Relaxed structures from a DFT study of H2O2 adsorbed on fluorinated β-Ga2O3(010), with 2.9 terminal F and 8.7 bridging F per nm²

They can include metastable forms and reference structures, such as a clean host or a free molecule. Learned potentials proposed many of the starting structures, and made any amorphous part.

A slab (F32Ga48H2O58), relaxed in r2SCAN+rVV10 with the first 48 atoms held:
140
Lattice="11.595 0 0 -2.9132 11.8541 0 0 0 27" pbc="T T F"
F 0.421 1.846 5.002
F 6.207 1.847 5.006
F 2.45 10.017 5.001
F 8.243 10.016 5
F 1.438 5.93 5.186
F 7.235 5.929 5.186
F 4.337 5.929 5.371
F 10.134 5.93 5.371
Ga 0.072 5.023 6.224
Ga 5.868 5.022 6.224
Ga 2.802 6.839 6.224
Ga 8.6 6.838 6.224
F 1.545 0.019 6.572
F 7.342 0.02 6.572
Ga 1.179 1.976 6.566
Ga 6.975 1.976 6.567
O 1.456 3.825 6.609
F 4.438 3.794 6.647
O 7.253 3.825 6.608
F 10.237 3.793 6.646
O 1.418 8.035 6.608
O 7.216 8.034 6.609
F -1.565 8.067 6.646
F 4.232 8.066 6.645
Ga 1.692 9.885 6.566
Ga 7.489 9.884 6.566
F 1.327 11.842 6.574
F 7.125 11.844 6.573
O 0.003 5.939 7.832
O 2.871 5.923 7.832
O 5.801 5.938 7.832
O 8.669 5.922 7.832
O 2.711 2.022 7.922
O 8.508 2.022 7.923
Ga 2.882 4.02 7.894
Ga 8.68 4.019 7.893
Ga -0.009 7.841 7.893
Ga 5.79 7.84 7.894
O 0.161 9.838 7.921
O 5.959 9.839 7.92
Ga 4.268 1.071 8.055
Ga 10.066 1.071 8.054
O 0.104 1.823 8.086
O 5.9 1.823 8.087
O 2.77 10.037 8.085
O 8.567 10.038 8.085
Ga -1.396 10.79 8.053
Ga 4.402 10.79 8.053
Ga -0.035 4.847 9.317
Ga 5.768 4.843 9.313
Ga 2.905 7.014 9.32
Ga 8.712 7.011 9.322
O 4.16 3.969 9.373
O 9.956 3.969 9.372
O -1.283 7.901 9.374
O 4.512 7.892 9.373
O 1.54 3.848 9.467
O 7.335 3.843 9.468
O 1.341 8.024 9.473
O 7.133 8.008 9.466
O 4.266 0.08 9.616
O 10.064 0.056 9.585
Ga 1.347 1.854 9.559
Ga 7.131 1.85 9.567
Ga 1.532 10.022 9.571
Ga 7.33 10.001 9.56
O -1.391 11.799 9.584
O 4.411 11.795 9.586
O 0.066 5.889 10.843
Ga 2.986 4.074 10.878
Ga 8.781 4.067 10.888
O 5.858 5.861 10.855
O 2.814 5.989 10.864
O 8.604 5.985 10.859
Ga -0.103 7.804 10.891
Ga 5.693 7.777 10.879
O 2.796 2.088 10.995
O 8.59 2.078 10.977
O 0.089 9.787 10.992
O 5.882 9.767 10.989
Ga 10.158 1.075 11.129
O 0.168 1.959 11.071
O 5.968 1.953 11.085
O 2.688 9.934 11.1
O 8.503 9.886 11.073
Ga -1.491 10.771 11.121
Ga 4.313 10.776 11.129
Ga 4.364 1.066 11.206
O 4.218 4.135 12.396
O 10.027 4.112 12.357
Ga 5.874 4.835 12.376
Ga 0.041 4.894 12.377
Ga 2.813 7.012 12.388
Ga 8.618 6.989 12.395
O -1.342 7.731 12.367
O 4.454 7.734 12.357
Ga 1.433 1.895 12.548
O 1.597 3.942 12.491
O 7.435 3.908 12.514
O 1.262 7.95 12.531
O 7.069 7.956 12.517
Ga 7.246 1.895 12.568
Ga 7.231 9.943 12.56
Ga 1.438 9.992 12.607
O 4.385 11.847 12.619
O 7.217 11.838 12.618
O -1.466 11.853 12.608
O 4.33 0.045 12.756
F -0.11 2.149 13.791
O 2.815 2.134 13.842
O 8.685 2.104 13.837
F 5.734 2.156 13.761
Ga 3.042 3.96 13.815
F 5.987 5.967 13.818
O -0.003 9.74 13.841
F 3.007 9.67 13.784
F 8.78 9.705 13.811
Ga 8.958 3.945 13.879
F 0.127 5.938 13.88
F 2.831 5.919 13.902
F 8.617 5.913 13.88
Ga -0.265 7.902 13.882
Ga 5.543 7.89 13.854
O 5.813 9.718 13.889
Ga 10.066 0.907 14.228
Ga -1.394 10.942 14.219
Ga 4.438 10.941 14.237
Ga 4.262 0.987 14.429
F 11.564 0.004 15.069
F 3.022 11.779 15.108
F -0.147 11.828 15.281
F 5.837 11.843 15.265
F 9.72 4.09 15.443
F 4.74 7.571 15.404
F -0.99 7.736 15.46
O 3.487 4.081 15.691
O 4.701 4.869 15.855
H 4.364 5.791 15.851
F 4.408 1.883 16.024
H 3.859 3.122 15.951

A slab (F32Ga48H2O58), relaxed in r2SCAN+rVV10 with the first 48 atoms held:
140
Lattice="11.595 0 0 -2.9132 11.8541 0 0 0 27" pbc="T T F"
F 0.421 1.846 5.002
F 6.207 1.847 5.006
F 2.45 10.017 5.001
F 8.243 10.016 5
F 1.438 5.93 5.186
F 7.235 5.929 5.186
F 4.337 5.929 5.371
F 10.134 5.93 5.371
Ga 0.072 5.023 6.224
Ga 5.868 5.022 6.224
Ga 2.802 6.839 6.224
Ga 8.6 6.838 6.224
F 1.545 0.019 6.572
F 7.342 0.02 6.572
Ga 1.179 1.976 6.566
Ga 6.975 1.976 6.567
O 1.456 3.825 6.609
F 4.438 3.794 6.647
O 7.253 3.825 6.608
F 10.237 3.793 6.646
O 1.418 8.035 6.608
O 7.216 8.034 6.609
F -1.565 8.067 6.646
F 4.232 8.066 6.645
Ga 1.692 9.885 6.566
Ga 7.489 9.884 6.566
F 1.327 11.842 6.574
F 7.125 11.844 6.573
O 0.003 5.939 7.832
O 2.871 5.923 7.832
O 5.801 5.938 7.832
O 8.669 5.922 7.832
O 2.711 2.022 7.922
O 8.508 2.022 7.923
Ga 2.882 4.02 7.894
Ga 8.68 4.019 7.893
Ga -0.009 7.841 7.893
Ga 5.79 7.84 7.894
O 0.161 9.838 7.921
O 5.959 9.839 7.92
Ga 4.268 1.071 8.055
Ga 10.066 1.071 8.054
O 0.104 1.823 8.086
O 5.9 1.823 8.087
O 2.77 10.037 8.085
O 8.567 10.038 8.085
Ga -1.396 10.79 8.053
Ga 4.402 10.79 8.053
Ga -0.035 4.85 9.319
Ga 5.769 4.843 9.312
Ga 2.904 7.02 9.315
Ga 8.712 7.012 9.322
O 4.162 3.968 9.363
O 9.957 3.969 9.371
O -1.283 7.902 9.374
O 4.512 7.896 9.374
O 1.538 3.847 9.465
O 7.336 3.841 9.468
O 1.34 8.029 9.473
O 7.134 8.009 9.468
O 4.266 0.081 9.618
O 10.066 0.054 9.586
Ga 7.134 1.849 9.565
Ga 1.345 1.851 9.562
Ga 1.531 10.025 9.573
Ga 7.333 10 9.562
O -1.394 11.797 9.586
O 4.415 11.792 9.587
O 0.067 5.892 10.845
Ga 2.983 4.074 10.862
Ga 8.785 4.066 10.889
O 5.868 5.865 10.852
O 2.813 5.993 10.855
O 8.609 5.984 10.858
Ga -0.105 7.808 10.893
Ga 5.69 7.776 10.881
O 2.794 2.083 10.996
O 8.596 2.076 10.976
O 0.088 9.792 10.998
O 5.883 9.761 10.996
Ga 10.162 1.072 11.131
O 5.974 1.945 11.084
O 0.17 1.959 11.076
O 2.688 9.936 11.103
O 8.502 9.884 11.08
Ga -1.493 10.777 11.129
Ga 4.315 10.775 11.13
Ga 4.365 1.069 11.21
O 4.23 4.117 12.34
O 10.031 4.119 12.36
Ga 5.878 4.83 12.366
Ga 0.049 4.894 12.379
Ga 2.807 7.015 12.379
Ga 8.622 6.982 12.396
O -1.344 7.736 12.368
O 4.456 7.72 12.369
O 1.606 3.943 12.484
O 7.441 3.908 12.508
O 7.065 7.937 12.534
O 1.259 7.955 12.531
O 1.455 0.01 12.615
Ga 1.443 1.909 12.556
Ga 7.254 1.891 12.565
Ga 7.23 9.937 12.568
Ga 1.438 10 12.613
O 4.392 11.842 12.621
O 7.221 11.834 12.621
O 4.331 0.054 12.766
O 8.692 2.102 13.834
F -0.106 2.153 13.795
F 5.744 2.162 13.754
Ga 3.091 3.974 13.791
O -0.002 9.744 13.849
F 3.008 9.667 13.784
F 8.782 9.71 13.811
O 2.824 2.163 13.865
Ga 8.96 3.945 13.878
F 0.116 5.942 13.881
F 2.804 5.904 13.883
F 5.92 5.912 13.854
F 8.592 5.909 13.882
Ga -0.268 7.905 13.884
Ga 5.552 7.871 13.863
O 5.812 9.705 13.893
Ga 10.074 0.907 14.228
Ga -1.389 10.949 14.225
Ga 4.445 10.936 14.238
Ga 4.267 0.998 14.443
F 11.576 0.006 15.074
F 3.038 11.774 15.109
F -0.135 11.841 15.284
F 5.851 11.838 15.263
O 4.193 4.195 15.362
F 4.797 7.556 15.439
F 9.697 4.095 15.452
F -1.014 7.741 15.453
H 4.32 3.277 15.845
F 4.471 1.898 16.024
H 4.238 5.959 16.039
O 3.764 5.156 16.354

A slab (F32Ga48H2O58), relaxed in r2SCAN+rVV10 with the first 48 atoms held:
140
Lattice="11.595 0 0 -2.9132 11.8541 0 0 0 27" pbc="T T F"
F 0.421 1.846 5.002
F 6.207 1.847 5.006
F 2.45 10.017 5.001
F 8.243 10.016 5
F 1.438 5.93 5.186
F 7.235 5.929 5.186
F 4.337 5.929 5.371
F 10.134 5.93 5.371
Ga 0.072 5.023 6.224
Ga 5.868 5.022 6.224
Ga 2.802 6.839 6.224
Ga 8.6 6.838 6.224
F 1.545 0.019 6.572
F 7.342 0.02 6.572
Ga 1.179 1.976 6.566
Ga 6.975 1.976 6.567
O 1.456 3.825 6.609
F 4.438 3.794 6.647
O 7.253 3.825 6.608
F 10.237 3.793 6.646
O 1.418 8.035 6.608
O 7.216 8.034 6.609
F -1.565 8.067 6.646
F 4.232 8.066 6.645
Ga 1.692 9.885 6.566
Ga 7.489 9.884 6.566
F 1.327 11.842 6.574
F 7.125 11.844 6.573
O 0.003 5.939 7.832
O 2.871 5.923 7.832
O 5.801 5.938 7.832
O 8.669 5.922 7.832
O 2.711 2.022 7.922
O 8.508 2.022 7.923
Ga 2.882 4.02 7.894
Ga 8.68 4.019 7.893
Ga -0.009 7.841 7.893
Ga 5.79 7.84 7.894
O 0.161 9.838 7.921
O 5.959 9.839 7.92
Ga 4.268 1.071 8.055
Ga 10.066 1.071 8.054
O 0.104 1.823 8.086
O 5.9 1.823 8.087
O 2.77 10.037 8.085
O 8.567 10.038 8.085
Ga -1.396 10.79 8.053
Ga 4.402 10.79 8.053
Ga -0.04 4.849 9.322
Ga 5.765 4.846 9.319
Ga 2.906 7.014 9.319
Ga 8.707 7.012 9.32
O 4.158 3.97 9.375
O 9.954 3.961 9.373
O -1.284 7.893 9.373
O 4.513 7.891 9.374
O 7.332 3.837 9.472
O 1.538 3.855 9.467
O 1.337 8.018 9.469
O 7.132 8.012 9.468
O 4.259 0.064 9.587
O 10.064 0.059 9.584
Ga 7.141 1.843 9.568
Ga 1.343 1.862 9.558
Ga 1.538 10.008 9.563
Ga 7.327 10.003 9.56
O -1.394 11.804 9.585
O 4.407 11.784 9.609
O 8.61 5.974 10.849
Ga 2.98 4.086 10.888
Ga 8.778 4.059 10.893
O 0.066 5.878 10.857
O 5.86 5.867 10.862
O 2.813 6.001 10.866
Ga -0.108 7.791 10.889
Ga 5.686 7.782 10.884
O 2.786 2.094 10.982
O 8.586 2.069 10.991
O 0.081 9.781 10.979
O 5.879 9.774 10.996
Ga 4.357 1.087 11.127
Ga 10.164 1.081 11.124
O 5.982 1.929 11.094
O 0.167 1.975 11.072
O 2.702 9.912 11.082
O 8.504 9.896 11.073
Ga -1.488 10.784 11.126
Ga 4.309 10.789 11.185
O 4.215 4.117 12.365
O 10.021 4.125 12.366
Ga 5.859 4.835 12.384
Ga 0.055 4.879 12.397
Ga 2.814 7.017 12.395
Ga 8.634 6.97 12.385
O -1.344 7.744 12.366
O 4.461 7.742 12.387
O 1.612 3.93 12.525
O 7.418 3.901 12.524
O 7.079 7.923 12.502
O 1.254 7.956 12.524
O 1.448 0.02 12.614
O 4.29 0.016 12.619
Ga 1.436 1.923 12.551
Ga 7.239 1.877 12.595
Ga 7.237 9.947 12.552
Ga 1.419 9.969 12.558
O 7.215 11.849 12.611
O 4.339 11.821 12.733
O 8.675 2.113 13.845
F -0.111 2.154 13.801
F 5.673 2.167 13.781
Ga 5.616 7.86 13.843
F 2.948 9.736 13.768
F 8.786 9.709 13.799
O -0.004 9.763 13.842
O 2.836 2.136 13.855
Ga 3.131 3.981 13.879
Ga 8.944 3.955 13.883
F 2.793 5.944 13.886
F 5.89 5.919 13.876
F 8.575 5.915 13.883
F 0.095 5.953 13.882
Ga -0.267 7.915 13.884
O 5.858 9.706 13.859
Ga 4.205 0.948 14.222
Ga 10.068 0.918 14.216
Ga -1.399 10.953 14.221
Ga 4.446 10.859 14.357
F 0.001 0.004 15.069
F 5.586 0.091 15.15
F 2.821 0.018 15.273
F 8.785 0.017 15.269
F 3.892 4.115 15.444
F 9.7 4.101 15.448
F 5.004 7.715 15.519
F -1.012 7.778 15.455
H 4.567 9.069 16.043
O 4.213 10.011 16.152
H 2.428 10.553 16.356
O 2.858 9.71 16.587

A slab (F32Ga48H2O58), relaxed in r2SCAN+rVV10 with the first 48 atoms held:
140
Lattice="11.595 0 0 -2.9132 11.8541 0 0 0 27" pbc="T T F"
F 0.421 1.846 5.002
F 6.207 1.847 5.006
F 2.45 10.017 5.001
F 8.243 10.016 5
F 1.438 5.93 5.186
F 7.235 5.929 5.186
F 4.337 5.929 5.371
F 10.134 5.93 5.371
Ga 0.072 5.023 6.224
Ga 5.868 5.022 6.224
Ga 2.802 6.839 6.224
Ga 8.6 6.838 6.224
F 1.545 0.019 6.572
F 7.342 0.02 6.572
Ga 1.179 1.976 6.566
Ga 6.975 1.976 6.567
O 1.456 3.825 6.609
F 4.438 3.794 6.647
O 7.253 3.825 6.608
F 10.237 3.793 6.646
O 1.418 8.035 6.608
O 7.216 8.034 6.609
F -1.565 8.067 6.646
F 4.232 8.066 6.645
Ga 1.692 9.885 6.566
Ga 7.489 9.884 6.566
F 1.327 11.842 6.574
F 7.125 11.844 6.573
O 0.003 5.939 7.832
O 2.871 5.923 7.832
O 5.801 5.938 7.832
O 8.669 5.922 7.832
O 2.711 2.022 7.922
O 8.508 2.022 7.923
Ga 2.882 4.02 7.894
Ga 8.68 4.019 7.893
Ga -0.009 7.841 7.893
Ga 5.79 7.84 7.894
O 0.161 9.838 7.921
O 5.959 9.839 7.92
Ga 4.268 1.071 8.055
Ga 10.066 1.071 8.054
O 0.104 1.823 8.086
O 5.9 1.823 8.087
O 2.77 10.037 8.085
O 8.567 10.038 8.085
Ga -1.396 10.79 8.053
Ga 4.402 10.79 8.053
Ga -0.035 4.849 9.32
Ga 5.766 4.847 9.319
Ga 2.906 7.015 9.319
Ga 8.711 7.011 9.322
O 4.159 3.97 9.374
O 9.956 3.968 9.373
O -1.283 7.9 9.374
O 4.514 7.891 9.375
O 1.54 3.849 9.469
O 7.334 3.843 9.469
O 1.339 8.023 9.472
O 7.134 8.007 9.467
O 4.264 0.076 9.61
O 10.065 0.057 9.585
Ga 1.345 1.857 9.56
Ga 7.134 1.852 9.563
Ga 1.531 10.018 9.568
Ga 7.329 9.999 9.558
O -1.393 11.802 9.584
O 4.412 11.796 9.586
O 0.062 5.886 10.849
Ga 2.986 4.079 10.884
Ga 8.78 4.069 10.889
O 5.859 5.86 10.866
O 2.812 5.994 10.862
O 8.606 5.983 10.858
Ga -0.107 7.802 10.893
Ga 5.692 7.775 10.888
O 2.793 2.087 10.997
O 8.591 2.08 10.979
O 0.086 9.791 10.991
O 5.886 9.766 10.982
Ga 10.161 1.077 11.127
O 5.971 1.948 11.083
O 0.168 1.965 11.073
O 2.69 9.931 11.094
O 8.505 9.886 11.072
Ga -1.492 10.779 11.123
Ga 4.316 10.773 11.126
Ga 4.363 1.072 11.186
O 4.211 4.119 12.387
O 10.017 4.116 12.366
Ga 5.858 4.843 12.395
Ga 0.038 4.89 12.385
Ga 2.813 7.025 12.384
Ga 8.617 6.982 12.397
O -1.349 7.736 12.367
O 4.457 7.743 12.365
O 1.593 3.938 12.502
O 7.419 3.904 12.524
O 7.06 7.931 12.525
O 1.254 7.959 12.523
O 1.457 0.011 12.611
Ga 1.435 1.913 12.552
Ga 7.253 1.892 12.558
Ga 7.236 9.937 12.552
Ga 1.433 9.983 12.595
O 4.382 11.844 12.619
O 7.225 11.841 12.614
O 4.334 0.039 12.733
F 5.725 2.124 13.769
O 8.677 2.098 13.842
F -0.113 2.151 13.799
Ga 3.057 4 13.843
O -0.003 9.747 13.845
F 2.999 9.693 13.78
F 8.784 9.706 13.801
O 2.815 2.155 13.859
Ga 8.94 3.946 13.883
F 0.097 5.945 13.883
F 2.782 5.941 13.876
F 5.88 5.917 13.886
F 8.578 5.907 13.882
Ga -0.272 7.905 13.883
Ga 5.542 7.88 13.879
O 5.837 9.724 13.855
Ga 10.071 0.907 14.222
Ga -1.395 10.943 14.216
Ga 4.467 10.912 14.221
Ga 4.226 1.001 14.357
F 11.585 0.002 15.069
F 3.086 11.767 15.15
F -0.112 11.844 15.269
F 5.852 11.843 15.273
F 4.78 7.745 15.444
F -1.028 7.759 15.448
F 3.67 4.146 15.518
F 9.687 4.082 15.454
H 4.109 2.79 16.043
O 4.461 1.849 16.152
H 6.246 1.305 16.357
O 5.817 2.148 16.587

A slab (F32Ga48O56), relaxed in r2SCAN+rVV10 with the first 48 atoms held:
136
Lattice="11.595 0 0 -2.9132 11.8541 0 0 0 27" pbc="T T F"
F 0.421 1.846 5.002
F 6.207 1.847 5.006
F 2.45 10.017 5.001
F 8.243 10.016 5
F 1.438 5.93 5.186
F 7.235 5.929 5.186
F 4.337 5.929 5.371
F 10.134 5.93 5.371
Ga 0.072 5.023 6.224
Ga 5.868 5.022 6.224
Ga 2.802 6.839 6.224
Ga 8.6 6.838 6.224
F 1.545 0.019 6.572
F 7.342 0.02 6.572
Ga 1.179 1.976 6.566
Ga 6.975 1.976 6.567
O 1.456 3.825 6.609
F 4.438 3.794 6.647
O 7.253 3.825 6.608
F 10.237 3.793 6.646
O 1.418 8.035 6.608
O 7.216 8.034 6.609
F -1.565 8.067 6.646
F 4.232 8.066 6.645
Ga 1.692 9.885 6.566
Ga 7.489 9.884 6.566
F 1.327 11.842 6.574
F 7.125 11.844 6.573
O 0.003 5.939 7.832
O 2.871 5.923 7.832
O 5.801 5.938 7.832
O 8.669 5.922 7.832
O 2.711 2.022 7.922
O 8.508 2.022 7.923
Ga 2.882 4.02 7.894
Ga 8.68 4.019 7.893
Ga -0.009 7.841 7.893
Ga 5.79 7.84 7.894
O 0.161 9.838 7.921
O 5.959 9.839 7.92
Ga 4.268 1.071 8.055
Ga 10.066 1.071 8.054
O 0.104 1.823 8.086
O 5.9 1.823 8.087
O 2.77 10.037 8.085
O 8.567 10.038 8.085
Ga -1.396 10.79 8.053
Ga 4.402 10.79 8.053
Ga -0.038 4.846 9.311
Ga 5.775 4.848 9.316
Ga 2.906 7.014 9.329
Ga 8.715 7.016 9.32
O 4.166 3.972 9.358
O 9.956 3.969 9.371
O -1.281 7.91 9.373
O 4.514 7.887 9.383
O 1.54 3.847 9.453
O 7.338 3.846 9.464
O 1.347 8.031 9.48
O 7.133 8.006 9.468
O 10.066 0.049 9.582
O 4.262 0.084 9.623
Ga 1.349 1.844 9.555
Ga 7.135 1.847 9.562
Ga 1.537 10.028 9.581
Ga 7.333 9.994 9.563
O -1.39 11.792 9.589
O 4.417 11.789 9.587
Ga 2.979 4.074 10.833
O 0.072 5.905 10.824
Ga 8.776 4.073 10.886
O 5.866 5.862 10.861
O 2.82 5.992 10.884
O 8.616 5.995 10.858
Ga -0.1 7.814 10.891
Ga 5.692 7.772 10.895
O 2.794 2.086 11.001
O 8.595 2.079 10.968
O 0.096 9.785 11.012
O 5.886 9.754 10.995
Ga 10.153 1.07 11.124
O 5.976 1.947 11.07
O 0.163 1.955 11.056
O 8.508 9.876 11.08
O 2.685 9.957 11.118
Ga -1.487 10.769 11.131
Ga 4.324 10.778 11.137
Ga 4.372 1.069 11.22
O 4.236 4.109 12.337
O 10.027 4.124 12.349
O 1.576 3.954 12.41
Ga 5.887 4.837 12.385
Ga 0.025 4.924 12.361
Ga 2.829 6.986 12.434
Ga 8.632 6.985 12.404
O -1.317 7.706 12.383
O 4.466 7.702 12.396
Ga 1.409 1.897 12.535
O 7.452 3.918 12.494
O 7.07 7.929 12.546
O 1.466 0.011 12.611
Ga 7.26 1.895 12.557
O 1.294 7.939 12.575
Ga 7.241 9.942 12.57
Ga 1.458 10.028 12.642
O 4.405 11.85 12.62
O 7.238 11.842 12.614
O 4.325 0.092 12.799
F 5.762 2.197 13.706
Ga 3.007 3.948 13.68
O 8.698 2.107 13.827
F -0.109 2.167 13.772
O 0.009 9.748 13.849
F 3.018 9.693 13.79
F 8.804 9.716 13.804
O 2.762 2.197 13.898
Ga 8.968 3.945 13.878
F 0.175 5.923 13.882
F 5.881 5.885 13.888
F 8.587 5.904 13.886
Ga -0.234 7.906 13.894
Ga 5.565 7.886 13.895
O 5.829 9.729 13.865
F 2.89 5.789 13.99
Ga 10.081 0.913 14.225
Ga -1.371 10.963 14.231
Ga 4.468 10.951 14.249
Ga 4.297 1.057 14.488
F -0.006 0.023 15.061
F 3.085 11.807 15.119
F 2.781 0.009 15.278
F 5.881 11.846 15.271
F 9.775 4.095 15.417
F 4.786 7.683 15.443
F -0.97 7.714 15.459
F 4.462 2.048 15.93
